Relaxed surfaces of Rh2ZnGa (P4/mmm)

Miller indices refer to the conventional cell with roughly a = 3.0 Å, c = 6.0 Å. A slab's termination, or an adsorbate's site, needn't be the most stable one. Unless it was free, the lattice is the bulk crystal's, which may come from another functional.

A (102) slab (7 Ga, 14 Rh and 7 Zn atoms), relaxed in r2SCAN:
28
Lattice="2.988 0 0 0 8.4569 0 0 0 27.0689" pbc="T T F"
Ga 1.494 1.078 7.149
Zn 1.494 5.266 7.123
Rh 0 3.115 7.267
Rh 0 7.458 7.283
Rh 0 1.05 9.328
Zn 1.494 3.175 9.322
Rh 0 5.31 9.308
Ga 1.494 7.417 9.308
Zn 1.494 1.06 11.438
Rh 0 3.2 11.45
Ga 1.494 5.291 11.395
Rh 0 7.379 11.397
Ga 1.494 3.184 13.534
Rh 0 5.279 13.499
Zn 1.494 7.412 13.534
Rh 0 1.089 13.57
Rh 0 3.168 15.619
Zn 1.494 5.308 15.631
Ga 1.494 1.077 15.673
Rh 0 7.446 15.672
Zn 1.494 3.193 17.746
Rh 0 5.318 17.741
Rh 0 1.058 17.761
Ga 1.494 7.408 17.761
Rh 0 3.253 19.802
Rh 0 7.367 19.786
Zn 1.494 1.102 19.946
Ga 1.494 5.29 19.92

A (110) slab (7 Ga, 14 Rh and 7 Zn atoms), relaxed in r2SCAN:
28
Lattice="4.2256 0 0 0 5.9839 0 0 0 27.0168" pbc="T T F"
Zn 2.113 0 7.142
Ga 2.113 2.992 7.085
Rh 0 1.529 7.256
Rh 0 4.455 7.256
Zn 0 0 9.297
Rh 2.113 1.526 9.294
Ga 0 2.992 9.286
Rh 2.113 4.458 9.294
Zn 2.113 0 11.396
Rh 0 1.526 11.4
Ga 2.113 2.992 11.386
Rh 0 4.458 11.4
Zn 0 0 13.508
Rh 2.113 1.529 13.508
Ga 0 2.992 13.508
Rh 2.113 4.455 13.508
Zn 2.113 0 15.621
Rh 0 1.526 15.617
Ga 2.113 2.992 15.631
Rh 0 4.458 15.617
Zn 0 0 17.72
Rh 2.113 1.526 17.722
Ga 0 2.992 17.73
Rh 2.113 4.458 17.722
Rh 0 1.529 19.761
Rh 0 4.455 19.761
Zn 2.113 0 19.875
Ga 2.113 2.992 19.932

A (103) slab (14 Ga, 28 Rh and 14 Zn atoms), relaxed in r2SCAN:
56
Lattice="2.988 0 0 0 21.5553 0 0 0 25.9527" pbc="T T F"
Zn 1.494 20.496 7.226
Rh 0 0.95 7.727
Rh 0 11.808 7.717
Ga 1.494 2.978 8.003
Ga 1.494 13.772 7.988
Rh 0 4.921 8.508
Rh 0 15.699 8.512
Zn 1.494 7.029 8.741
Zn 1.494 17.802 8.709
Rh 0 19.869 9.202
Rh 0 9.091 9.271
Ga 1.494 11.149 9.6
Ga 1.494 0.439 9.692
Rh 0 2.492 10.136
Rh 0 13.234 10.106
Zn 1.494 4.561 10.545
Zn 1.494 15.322 10.538
Rh 0 6.648 10.916
Rh 0 17.439 10.902
Ga 1.494 8.711 11.266
Ga 1.494 19.482 11.27
Rh 0 10.778 11.679
Rh 0 21.534 11.698
Zn 1.494 2.073 12.194
Zn 1.494 12.859 12.162
Rh 0 4.165 12.638
Rh 0 14.947 12.622
Ga 1.494 6.226 12.976
Ga 1.494 17.004 12.976
Rh 0 8.288 13.315
Rh 0 19.06 13.33
Zn 1.494 10.379 13.759
Zn 1.494 21.149 13.791
Rh 0 1.674 14.274
Rh 0 12.473 14.254
Ga 1.494 3.741 14.687
Ga 1.494 14.526 14.683
Rh 0 5.805 15.037
Rh 0 16.569 15.051
Zn 1.494 7.891 15.408
Zn 1.494 18.686 15.415
Rh 0 9.96 15.816
Rh 0 20.773 15.846
Ga 1.494 12.013 16.26
Ga 1.494 1.304 16.352
Rh 0 3.361 16.681
Rh 0 14.138 16.75
Zn 1.494 5.423 17.212
Zn 1.494 16.206 17.244
Rh 0 7.531 17.445
Rh 0 18.308 17.441
Ga 1.494 9.474 17.95
Ga 1.494 20.236 17.965
Rh 0 0.645 18.235
Rh 0 11.502 18.226
Zn 1.494 13.511 18.726

A (001) slab (3 Ga, 6 Rh and 3 Zn atoms), relaxed in r2SCAN with the first 6 atoms held:
12
Lattice="2.988 0 0 0 2.988 0 0 0 30.7649" pbc="T T F"
Rh 0 0 11.627
Zn 1.494 1.494 13.154
Rh 0 0 14.681
Ga 1.494 1.494 16.146
Rh 0 0 17.611
Zn 1.494 1.494 19.138
Zn 1.494 1.494 7.246
Rh 0 0 8.661
Ga 1.494 1.494 10.176
Rh 0 0 20.639
Ga 1.494 1.494 22.145
Rh 0 0 23.472
